Relaxed point defects in AgSbS (Pnma)

Each is one defect in a periodic cell, named by the atoms that it adds and removes. Nearby atoms may have rearranged, and its site needn't be the most stable one. Unless it was free, the lattice is the bulk crystal's, which may come from another functional.

One Ag vacancy (Ag23S24Sb24), relaxed in r2SCAN:
71
Lattice="0 0 12.3538 12.4571 0 12.3538 0 12.7001 24.7075" pbc="T T T"
Ag 2.234 1.058 6.385
S 4.147 1.058 8.085
Sb 0.175 1.058 8.298
S 2.037 3.073 11.224
Ag 2.225 5.227 12.501
Sb 6.4 1.058 13.35
S 10.46 1.058 13.578
S 4.133 1.058 14.154
Sb 0.332 1.058 14.349
Sb 0.198 5.293 14.474
Ag 8.507 1.058 15.231
Ag 4.025 3.112 15.596
S 8.312 3.176 16.648
S 2.115 3.177 17.315
S 2.093 7.408 17.329
Sb 6.052 3.171 17.556
Ag 10.296 3.164 18.272
Ag 2.232 5.284 18.736
Sb 6.395 1.058 19.51
Sb 6.4 5.282 19.508
S 10.383 1.058 19.718
S 4.149 5.271 20.435
Sb 0.187 5.281 20.647
Sb 0.187 9.536 20.647
Ag 8.47 1.058 21.413
Ag 8.471 5.285 21.406
Ag 4.003 7.408 21.822
Ag 3.909 3.17 21.892
Sb 12.306 3.174 22.6
S 8.317 3.177 22.829
S 8.324 7.408 22.82
S 2.083 7.408 23.513
Sb 6.054 3.154 23.738
Sb 6.065 7.408 23.732
Ag 10.245 3.159 24.509
Ag 2.225 9.589 24.855
Sb 6.398 5.282 25.666
Sb 6.398 9.535 25.666
S 10.394 5.29 25.918
S 4.144 5.288 26.58
S 4.144 9.528 26.58
Sb 0.198 9.524 26.828
Ag 8.452 5.293 27.584
Ag 8.452 9.524 27.584
Ag 4.025 11.705 27.949
Ag 4.007 7.408 27.982
Sb 12.334 3.111 28.704
Sb 12.292 7.408 28.771
S 8.299 7.408 29.01
S 2.115 11.64 29.669
Sb 6.043 7.408 29.929
Sb 6.052 11.645 29.91
Ag 10.239 7.408 30.682
Ag 2.232 9.533 31.09
Sb 6.4 9.535 31.861
S 10.393 5.277 32.072
S 10.393 9.54 32.072
S 4.149 9.546 32.789
Ag 8.471 9.532 33.76
Ag 3.909 11.647 34.246
Sb 12.296 7.408 34.93
Sb 12.306 11.643 34.954
S 8.317 11.64 35.183
S 2.037 11.743 35.932
Sb 6.054 11.663 36.091
Ag 10.252 7.408 36.859
Ag 10.245 11.658 36.863
S 10.394 9.527 38.271
Sb 12.334 11.706 41.058
S 8.312 11.641 41.355
Ag 10.296 11.652 42.979
